Relaxed surfaces of Co2TiBe (Fm-3m)

Miller indices refer to the conventional cell with roughly a = 5.5 Å. A slab's termination, or an adsorbate's site, needn't be the most stable one. Unless it was free, the lattice is the bulk crystal's, which may come from another functional.

A (110) slab (7 Be, 14 Co and 7 Ti atoms), relaxed in r2SCAN:
28
Lattice="3.919 0 0 0 5.5423 0 0 0 26.4571" pbc="T T F"
Ti 0 0 7.256
Co 1.96 1.485 7.438
Be 0 2.771 7.41
Co 1.96 4.057 7.438
Be 1.96 0 9.245
Co 0 1.353 9.27
Ti 1.96 2.771 9.342
Co 0 4.19 9.27
Ti 0 0 11.259
Co 1.96 1.378 11.278
Be 0 2.771 11.267
Co 1.96 4.164 11.278
Be 1.96 0 13.229
Co 0 1.383 13.229
Ti 1.96 2.771 13.229
Co 0 4.159 13.229
Ti 0 0 15.198
Co 1.96 1.378 15.179
Be 0 2.771 15.19
Co 1.96 4.164 15.179
Ti 1.96 2.771 17.115
Be 1.96 0 17.212
Co 0 1.353 17.187
Co 0 4.19 17.187
Co 1.96 1.485 19.019
Be 0 2.771 19.048
Co 1.96 4.057 19.019
Ti 0 0 19.202

A (111) slab (5 Be, 10 Co and 5 Ti atoms), relaxed in r2SCAN with the first 8 atoms held:
20
Lattice="3.919 0 0 -1.9595 3.394 0 0 0 29.8994" pbc="T T F"
Be 0 0 12.15
Co 0 2.263 12.95
Ti 1.96 1.131 13.75
Co 0 0 14.55
Be 0 2.263 15.35
Co 1.96 1.131 16.15
Ti 0 0 16.95
Co 0 2.263 17.75
Ti 0 0 7.379
Co 0 2.263 8.218
Be 1.96 1.131 8.918
Co 0 0 9.683
Ti 0 2.263 10.559
Co 1.96 1.131 11.353
Be 1.96 1.131 18.582
Co 0 0 19.328
Ti 0 2.263 20.175
Co 1.96 1.131 21.039
Be 0 0 21.625
Co 0 2.263 22.339

A (100) slab (6 Be, 12 Co and 6 Ti atoms), relaxed in r2SCAN with the first 8 atoms held:
24
Lattice="3.919 0 0 0 3.919 0 0 0 29.9414" pbc="T T F"
Ti 0 0 12.892
Be 1.96 1.96 12.892
Co 1.96 0 14.278
Co 0 1.96 14.278
Be 0 0 15.664
Ti 1.96 1.96 15.664
Co 1.96 0 17.049
Co 0 1.96 17.049
Ti 0 0 7.295
Be 1.96 1.96 7.544
Co 1.96 0 8.645
Co 0 1.96 8.645
Be 0 0 10.106
Ti 1.96 1.96 10.139
Co 1.96 0 11.487
Co 0 1.96 11.487
Ti 0 0 18.438
Be 1.96 1.96 18.44
Co 1.96 0 19.802
Co 0 1.96 19.802
Be 0 0 21.222
Ti 1.96 1.96 21.219
Co 1.96 0 22.448
Co 0 1.96 22.448

A (210) slab (18 Be, 36 Co and 18 Ti atoms), relaxed in r2SCAN:
72
Lattice="5.5423 0 0 0 12.393 0 0 0 25.8537" pbc="T T F"
Ti 0 12.344 7.403
Be 2.771 12.251 7.575
Co 1.434 10.598 8.075
Co 4.109 10.598 8.075
Co 1.375 4.446 8.187
Co 4.167 4.446 8.187
Ti 2.771 2.587 8.443
Ti 0 8.603 8.485
Be 2.771 8.74 8.594
Be 0 2.6 8.664
Co 1.38 0.711 9.135
Co 4.162 0.711 9.135
Co 1.545 6.817 9.169
Co 3.998 6.817 9.169
Be 0 11.167 9.789
Be 2.771 4.942 9.9
Ti 0 5.05 9.88
Ti 2.771 11.177 9.876
Co 1.41 3.11 10.421
Co 4.132 3.11 10.421
Co 1.357 9.265 10.389
Co 4.185 9.265 10.389
Be 2.771 1.267 11.046
Be 0 7.435 11.008
Ti 0 1.259 11.052
Ti 2.771 7.445 11.065
Co 1.391 5.579 11.732
Co 4.151 5.579 11.732
Co 1.372 11.789 11.684
Co 4.171 11.789 11.684
Be 0 3.722 12.303
Ti 2.771 3.715 12.324
Ti 0 9.9 12.274
Be 2.771 9.9 12.284
Co 1.379 1.859 12.927
Co 4.163 1.859 12.927
Co 1.38 8.055 12.927
Co 4.162 8.055 12.927
Ti 2.771 0.002 13.529
Ti 0 6.211 13.58
Be 2.771 6.211 13.569
Be 0 12.389 13.551
Co 1.391 10.532 14.121
Co 4.151 10.532 14.121
Co 1.372 4.322 14.17
Co 4.171 4.322 14.17
Ti 0 2.459 14.802
Be 2.771 2.451 14.808
Be 0 8.676 14.845
Ti 2.771 8.666 14.789
Co 1.41 0.608 15.433
Co 4.132 0.608 15.433
Co 1.357 6.845 15.465
Co 4.185 6.845 15.465
Ti 2.771 4.934 15.977
Ti 0 11.061 15.974
Be 2.771 11.169 15.953
Be 0 4.944 16.065
Co 1.38 3.007 16.719
Co 4.162 3.007 16.719
Co 1.545 9.294 16.685
Co 3.998 9.294 16.685
Be 0 1.118 17.19
Be 2.771 7.371 17.259
Ti 2.771 1.131 17.41
Ti 0 7.508 17.369
Co 1.375 11.665 17.667
Co 4.167 11.665 17.667
Co 1.434 5.513 17.779
Co 4.109 5.513 17.779
Be 2.771 3.86 18.278
Ti 0 3.767 18.451

A (331) slab (18 Be, 36 Co and 18 Ti atoms), relaxed in r2SCAN:
72
Lattice="3.919 0 0 0 17.0826 0 0 0 26.1435" pbc="T T F"
Ti 0 17.038 7.465
Co 0 7.142 7.898
Co 1.96 15.631 7.853
Be 0 14.379 8.053
Be 1.96 5.863 8.154
Co 0 4.579 8.359
Co 1.96 13.169 8.377
Ti 1.96 3.045 8.475
Ti 0 11.688 8.517
Co 0 1.772 8.976
Co 1.96 10.244 8.998
Be 1.96 0.431 9.254
Be 0 8.981 9.319
Co 1.96 7.716 9.493
Co 0 16.209 9.584
Ti 0 6.314 9.909
Ti 1.96 14.82 9.982
Co 1.96 4.865 10.16
Co 0 13.438 10.197
Be 0 3.593 10.473
Be 1.96 12.113 10.462
Co 1.96 2.249 10.768
Co 0 10.809 10.78
Ti 0 0.909 11.19
Ti 1.96 9.453 11.159
Co 0 8.114 11.502
Co 1.96 16.637 11.527
Be 1.96 6.753 11.751
Be 0 15.277 11.841
Co 0 5.394 12.116
Co 1.96 13.928 12.174
Ti 1.96 4.036 12.392
Ti 0 12.578 12.432
Co 0 2.703 12.74
Co 1.96 11.241 12.755
Be 1.96 1.349 13.072
Be 0 9.89 13.072
Co 1.96 8.539 13.389
Co 0 17.077 13.403
Ti 0 7.201 13.712
Ti 1.96 15.744 13.751
Co 1.96 5.852 13.97
Co 0 14.386 14.028
Be 0 4.503 14.302
Be 1.96 13.027 14.393
Co 1.96 3.143 14.617
Co 0 11.666 14.642
Ti 0 1.788 14.954
Ti 1.96 10.327 14.984
Co 1.96 0.448 15.376
Co 0 8.971 15.364
Be 1.96 7.667 15.682
Be 0 16.186 15.671
Co 0 6.342 15.946
Co 1.96 14.915 15.984
Ti 1.96 4.959 16.161
Ti 0 13.466 16.235
Co 0 3.571 16.559
Co 1.96 12.063 16.65
Be 0 10.799 16.824
Be 1.96 2.266 16.889
Co 1.96 9.536 17.145
Co 0 0.925 17.167
Ti 0 8.092 17.627
Ti 1.96 16.735 17.669
Co 1.96 6.611 17.767
Co 0 15.201 17.785
Be 1.96 13.917 17.99
Be 0 5.4 18.09
Co 0 12.638 18.245
Co 1.96 4.149 18.29
Ti 0 2.742 18.678
